Relaxed surfaces of TiTaAl2 (Pmmn)

Miller indices refer to the conventional cell with roughly a = 4.6 Å, b = 5.7 Å, c = 5.0 Å. A slab's termination, or an adsorbate's site, needn't be the most stable one. Unless it was free, the lattice is the bulk crystal's, which may come from another functional.

A (001) slab (12 Al, 6 Ta and 6 Ti atoms), relaxed in r2SCAN with the first 8 atoms held:
24
Lattice="4.6443 0 0 0 5.6938 0 0 0 28.0881" pbc="T T F"
Al 1.161 0.014 12.365
Al 1.161 2.833 12.365
Ti 3.483 1.423 13.254
Ta 3.483 4.27 13.29
Ta 1.161 1.423 14.798
Ti 1.161 4.27 14.834
Al 3.483 2.861 15.723
Al 3.483 5.68 15.723
Al 1.161 2.894 7.461
Al 1.161 5.647 7.461
Ti 3.483 1.423 8.299
Ta 3.483 4.27 8.375
Ta 1.161 1.423 9.908
Ti 1.161 4.27 9.998
Al 3.483 2.85 10.792
Al 3.483 5.691 10.792
Al 1.161 0.003 17.296
Al 1.161 2.844 17.296
Ti 3.483 1.423 18.09
Ta 3.483 4.27 18.18
Ta 1.161 1.423 19.713
Ti 1.161 4.27 19.789
Al 3.483 0.047 20.627
Al 3.483 2.8 20.627

A (100) slab (12 Al, 6 Ta and 6 Ti atoms), relaxed in r2SCAN:
24
Lattice="4.915 0 0 0 5.6938 0 0 0 26.5107" pbc="T T F"
Al 1.675 0.023 7.386
Al 1.675 2.824 7.386
Ti 4.104 4.27 7.47
Ta 4.11 1.423 7.62
Ti 0.834 1.423 9.759
Al 3.236 2.871 9.791
Ta 0.725 4.27 9.758
Al 3.236 5.67 9.791
Al 1.676 0.005 12.09
Ta 4.168 1.423 12.105
Al 1.676 2.842 12.09
Ti 4.131 4.27 12.11
Ti 0.784 1.423 14.4
Al 3.239 2.852 14.421
Ta 0.747 4.27 14.406
Al 3.239 5.689 14.421
Al 1.679 0.024 16.72
Al 1.679 2.823 16.72
Ta 4.19 1.423 16.753
Ti 4.081 4.27 16.752
Ta 0.805 4.27 18.89
Ti 0.811 1.423 19.041
Al 3.24 2.87 19.124
Al 3.24 5.671 19.124

A (121) slab (20 Al, 10 Ta and 10 Ti atoms), relaxed in r2SCAN:
40
Lattice="6.7622 0 0 -0.3827 8.8318 0 0 0 24.0256" pbc="T T F"
Al 0.962 1.057 7.416
Al 4.24 5.449 7.417
Ti 2.45 7.82 7.502
Ta 6.036 3.391 7.584
Ti 3.272 2.697 7.736
Al 1.533 5.045 7.732
Al 5.124 0.631 7.764
Ta -0.277 7.105 7.881
Al 1.101 2.832 9.6
Al 4.283 7.267 9.599
Ta 2.887 0.718 9.66
Ti 6.125 5.083 9.693
Ta 3.362 4.457 9.923
Ti 0.15 0.121 9.96
Al 5.162 2.371 10.022
Al 1.594 6.782 9.964
Al 4.729 0.238 11.818
Al 1.173 4.659 11.836
Ti 2.955 2.527 11.914
Ta 6.111 6.943 11.856
Ti 3.424 6.305 12.112
Ta 0.269 1.889 12.17
Al 5.207 4.173 12.189
Al 1.65 8.594 12.208
Al 1.217 6.461 14.004
Al 4.786 2.05 14.061
Ta 3.017 4.375 14.102
Ti 6.23 8.711 14.065
Ti 0.254 3.748 14.333
Al 2.096 1.565 14.427
Al 5.279 6 14.426
Ta 3.493 8.114 14.366
Ta 6.656 1.727 16.145
Al 4.847 3.786 16.294
Ti 3.107 6.135 16.289
Al 1.256 8.201 16.261
Ta 0.343 5.441 16.441
Ti 3.929 1.012 16.524
Al 2.139 3.382 16.608
Al 5.418 7.775 16.61

A (011) slab (12 Al, 6 Ta and 6 Ti atoms), relaxed in r2SCAN:
24
Lattice="4.6443 0 0 0 7.5218 0 0 0 25.3974" pbc="T T F"
Ti 3.483 0.619 7.349
Al 1.161 6.486 7.698
Al 3.483 3.228 8.224
Ta 1.161 1.499 8.683
Ta 3.483 6.101 9.168
Al 1.161 4.29 9.421
Al 3.483 1.126 10.212
Ti 1.161 6.904 10.581
Ti 3.483 3.868 10.974
Al 1.161 2.137 11.42
Al 3.483 6.467 12.069
Ta 1.161 4.688 12.404
Ta 3.483 1.735 12.993
Al 1.161 7.478 13.328
Al 3.483 4.286 13.977
Ti 1.161 2.555 14.423
Ti 3.483 7.041 14.817
Al 1.161 5.298 15.185
Al 3.483 2.134 15.976
Ta 1.161 0.322 16.229
Ta 3.483 4.924 16.714
Al 1.161 3.195 17.174
Al 3.483 7.459 17.699
Ti 1.161 5.804 18.048
